MgCd4SeS4 (I-4)

MgCd4SeS4 was built from MgCd4S5 (I-4; itself a constructed crystal) by replacing 20% of the S by Se in an ordered pattern.

HSE06: hybrid DFT (our DFT code), gave the structure
G0W0@PBEsol: many-body GW (VASP), at the HSE06 geometry
r2SCAN: meta-GGA DFT (our DFT code), relaxed for itself

Computing times, on virtual CPUs of a shared AMD EPYC server
Method | k-points | One run
HSE06 (our DFT code) | 3×3×3 | 1.8 min on 2 CPUs
r2SCAN (our DFT code) | 5×5×5 | 98 s on 1 CPU
r2SCAN+D4 (VASP) | 5×5×5 | not given
G0W0@PBEsol (VASP) | 2×2×2 | not given
evGW0@PBEsol (VASP) | 2×2×2 | not given
One run is the wall time to compute the 10-atom cell from scratch, at fixed geometry with those k-points, plus any analysis of its bands, orbitals and charges, which differs between methods. Semilocal runs correct the energies, forces and stresses of HSE06 (our DFT code) for a coarse k-mesh, and a single run's time leaves them out.

The G0W0@PBEsol gap is rough, as its basis and k-mesh aren't fully converged. The formation energy's elemental references include the S8 molecule. The HSE06 k-mesh is coarse, which can put its gap about 0.05 eV off.

Tetragonal, I-4 (No. 82), with a = 9.310 Å, c = 5.891 Å
Mg 2a (0, 0, 0)
Se 2d (1/2, 0, 1/4)
S 8g (0.307, 0.404, 0.258)
Cd 8g (0.207, 0.604, 0.010)

Mg has 4 S at 2.46 Å; Cd has 3 S at 2.55 to 2.56 and 1 Se at 2.64 Å.

At 0 K, HSE06 finds no imaginary vibration at the zone centre.

Property | HSE06 | G0W0@PBEsol | r2SCAN
Band gap (eV) | 2.36 | 2.17 | 1.86
Formation energy (eV/atom) | −0.935 | n/a | −0.977
Volume per atom (Å³) | 25.53 | n/a | 25.44
Harmonic-mean electron mass (m_e) | n/a | n/a | 0.178
Harmonic-mean hole mass (m_e) | n/a | n/a | 0.43

In HSE06 the gap is direct. The self-consistent evGW0@PBEsol in the program VASP gives a band gap of 2.32 eV. vdW-DF3-opt2 typically makes a semiconductor's gap 1.2 eV too narrow. VdW-DF3-opt2 in the program Quantum ESPRESSO disagrees on the band gap, giving 1.18 eV. PBEsol+D3(BJ) in the program GPAW disagrees on the band gap, giving 1.23 eV.